Relaxed crystal structures

TiTa2Au (P4/nmm), relaxed in r2SCAN:
{"group": "P4/nmm", "origin": 2, "cell": {"a": 3.329, "c": 12.584}, "sites": [["Au", "2c", 0.25, 0.25, 0.0672], ["Ti", "2c", 0.25, 0.25, 0.8217], ["Ta", "2c", 0.25, 0.25, 0.309], ["Ta", "2c", 0.25, 0.25, 0.5659]]}

Ti2TaOs2Au2 (I4/mmm), relaxed in r2SCAN:
{"group": "I4/mmm", "cell": {"a": 3.204, "c": 21.599}, "sites": [["Ta", "2a", 0, 0, 0], ["Os", "4e", 0, 0, 0.4276], ["Ti", "4e", 0, 0, 0.1414], ["Au", "4e", 0, 0, 0.2891]]}

Ti2TaRe2Au2 (I4/mmm), relaxed in r2SCAN:
{"group": "I4/mmm", "cell": {"a": 3.212, "c": 21.784}, "sites": [["Ta", "2a", 0, 0, 0], ["Re", "4e", 0, 0, 0.4272], ["Ti", "4e", 0, 0, 0.1405], ["Au", "4e", 0, 0, 0.2905]]}

TiTaAuN (P-3m1), relaxed in r2SCAN:
{"group": "P-3m1", "cell": {"a": 3.054, "c": 13.814}, "sites": [["Ta", "2d", "1/3", "2/3", 0.0884], ["N", "2c", 0, 0, 0.1804], ["Ti", "2d", "1/3", "2/3", 0.7394], ["Au", "2d", "1/3", "2/3", 0.4142]]}

TiTaAuN (P-3m1), relaxed in PBEsol:
{"group": "P-3m1", "cell": {"a": 3.032, "c": 13.746}, "sites": [["Ta", "2d", "1/3", "2/3", 0.089], ["N", "2c", 0, 0, 0.1803], ["Ti", "2d", "1/3", "2/3", 0.7399], ["Au", "2d", "1/3", "2/3", 0.4149]]}

Au2Ti2Ta2N3 (R-3m), relaxed in r2SCAN:
{"group": "R-3m", "cell": {"a": 2.973, "c": 44.499}, "sites": [["N", "3a", 0, 0, 0], ["N", "6c", 0, 0, 0.0618], ["Ta", "6c", 0, 0, 0.365], ["Ti", "6c", 0, 0, 0.2432], ["Au", "6c", 0, 0, 0.139]]}

Ti2TaAu2B4 (P-3m1), relaxed in r2SCAN:
{"group": "P-3m1", "cell": {"a": 3.067, "c": 12.988}, "sites": [["Ta", "1a", 0, 0, 0], ["B", "2d", "1/3", "2/3", 0.1284], ["B", "2d", "1/3", "2/3", 0.8701], ["Ti", "2c", 0, 0, 0.2448], ["Au", "2d", "1/3", "2/3", 0.4086]]}

Ti2TaAu2B4 (P21/m), relaxed in r2SCAN:
{"group": "P2_1/m", "cell": {"a": 5.273, "b": 3.044, "c": 13.121, "beta": 90}, "sites": [["Ti", "2e", 0.2499, 0.25, 0], ["Ta", "2e", 0.251, 0.25, 0.2433], ["Ti", "2e", 0.2509, 0.25, 0.7572], ["B", "2e", 0.5841, 0.25, 0.1227], ["B", "2e", 0.9155, 0.25, 0.1243], ["B", "2e", 0.5822, 0.25, 0.8779], ["B", "2e", 0.9172, 0.25, 0.8784], ["Au", "2e", 0.5873, 0.25, 0.4091], ["Au", "2e", 0.9201, 0.25, 0.5902]]}

HfTi2TaAu2N2 (P21/m), relaxed in r2SCAN:
{"group": "P2_1/m", "cell": {"a": 5.346, "b": 3.102, "c": 13.881, "beta": 90.35}, "sites": [["Ta", "2e", 0.5812, 0.25, 0.0849], ["Ti", "2e", 0.9173, 0.25, 0.9118], ["N", "2e", 0.2526, 0.25, 0.1725], ["N", "2e", 0.2497, 0.25, 0.8268], ["Hf", "2e", 0.9227, 0.25, 0.2651], ["Ti", "2e", 0.5825, 0.25, 0.7462], ["Au", "2e", 0.5684, 0.25, 0.411], ["Au", "2e", 0.9022, 0.25, 0.5799]]}

TiTaAuN (P63mc), relaxed in r2SCAN:
{"group": "P6_3mc", "cell": {"a": 3.059, "c": 13.679}, "sites": [["N", "2a", 0, 0, 0], ["Ti", "2b", "1/3", "2/3", 0.0787], ["Au", "2b", "1/3", "2/3", 0.7402], ["Ta", "2b", "1/3", "2/3", 0.4079]]}

TiTaAuN (R-3m), relaxed in r2SCAN:
{"group": "R-3m", "cell": {"a": 3.06, "c": 41.289}, "sites": [["Ta", "6c", 0, 0, 0.3038], ["N", "6c", 0, 0, 0.0602], ["Ti", "6c", 0, 0, 0.4204], ["Au", "6c", 0, 0, 0.1951]]}
